Relaxed surfaces of GeBi2Te4 (R3m)

Miller indices refer to the conventional cell with roughly a = 4.3 Å, c = 42.2 Å. A slab's termination, or an adsorbate's site, needn't be the most stable one. Unless it was free, the lattice is the bulk crystal's, which may come from another functional.

A (0001) slab (2 Bi, 1 Ge and 4 Te atoms), relaxed in r2SCAN+rVV10 with the first 3 atoms held:
7
Lattice="4.3184 0 0 -2.1592 3.7398 0 0 0 25.6505" pbc="T T F"
Te 2.159 1.247 11.09
Bi 0 0 13.127
Te 0 2.493 14.907
Te 0 0 7.257
Bi 0 2.493 8.999
Ge 2.159 1.247 17.074
Te 0 0 18.423

A (11-20) slab (10 Bi, 5 Ge and 20 Te atoms), relaxed in r2SCAN+rVV10:
35
Lattice="7.4796 0 0 2.4932 14.1464 0 0 0 23.0967" pbc="T T F"
Te 4.809 4.549 7.11
Te 2.434 8.232 7.091
Bi 5.162 10.291 7.201
Te 7.502 11.974 7.198
Bi 7.218 6.093 7.3
Te 2.542 1.332 7.607
Ge 2.808 14.116 7.625
Bi 8.812 10.077 9.134
Bi 3.526 6.202 9.196
Te 6.157 8.236 9.16
Te 1.098 4.374 9.327
Te 3.779 11.987 9.313
Ge 6.42 13.944 9.434
Te 6.306 1.287 9.498
Te 2.595 1.176 11.548
Te 4.806 4.516 11.548
Bi 7.356 6.002 11.548
Te 2.432 8.234 11.548
Bi 5.056 10.329 11.548
Te 7.466 11.917 11.548
Ge 2.634 14.083 11.548
Te 6.306 1.287 13.599
Ge 6.42 13.944 13.663
Te 1.098 4.374 13.77
Te 3.779 11.987 13.784
Bi 3.526 6.202 13.9
Te 6.157 8.236 13.937
Bi 8.812 10.077 13.963
Te 2.542 1.332 15.49
Ge 2.808 14.116 15.471
Bi 7.218 6.093 15.797
Bi 5.162 10.291 15.896
Te 7.502 11.974 15.899
Te 4.809 4.549 15.987
Te 2.434 8.232 16.006

A (1 0 -1 10) slab (8 Bi, 4 Ge and 16 Te atoms), relaxed in r2SCAN+rVV10 with the first 11 atoms held:
28
Lattice="4.3184 0 0 0 18.8553 0 0 0 24.6995" pbc="T T F"
Te 0 0.041 10.523
Bi 2.159 16.736 10.765
Te 0 14.384 11.177
Bi 2.159 11.968 11.643
Te 0 9.839 11.858
Ge 0 4.952 12.842
Te 2.159 6.797 12.877
Te 2.159 2.513 13.329
Bi 0 0.354 13.571
Te 2.159 16.856 13.982
Bi 0 14.441 14.449
Te 2.159 1.939 7.544
Ge 0 0.15 7.721
Te 2.159 16.313 7.824
Bi 0 14.031 8.206
Te 2.159 11.842 8.392
Te 2.159 7.275 8.906
Bi 0 9.248 8.915
Te 0 4.453 10.092
Ge 2.159 2.676 10.192
Te 2.159 12.315 14.682
Ge 2.159 7.542 15.481
Te 0 9.24 15.478
Te 0 5.167 16.198
Bi 2.159 3.168 16.252
Te 0 0.561 16.646
Bi 2.159 17.163 17.023
Te 0 14.965 17.342

A (10-17) slab (8 Bi, 4 Ge and 16 Te atoms), relaxed in r2SCAN+rVV10 with the first 14 atoms held:
28
Lattice="4.3184 0 0 -2.1592 16.6213 0 0 0 24.4997" pbc="T T F"
Te 0 1.064 10.413
Te 0 5.658 10.508
Bi 2.159 8.047 10.5
Bi 2.159 3.199 10.561
Te 0 10.216 10.626
Ge 2.159 12.702 10.558
Te 0 14.515 10.904
Te 2.159 3.028 13.596
Bi 0 5.162 13.744
Te 2.159 7.622 13.691
Bi 0 10.01 13.683
Ge 0 14.666 13.741
Te 2.159 12.18 13.809
Te 2.159 16.479 14.087
Te -0.001 15.616 7.085
Te 2.159 3.61 7.301
Bi 0 0.934 7.424
Bi 0 5.772 7.499
Te 2.161 8.106 7.551
Te 2.16 12.481 7.837
Ge 0 10.67 7.852
Te 0 5.188 16.699
Bi 2.16 7.399 16.702
Te 0.002 9.722 16.736
Ge -0.001 0.196 16.773
Bi 2.161 12.342 16.79
Te 2.159 1.91 16.859
Te 0.002 14.33 17.03
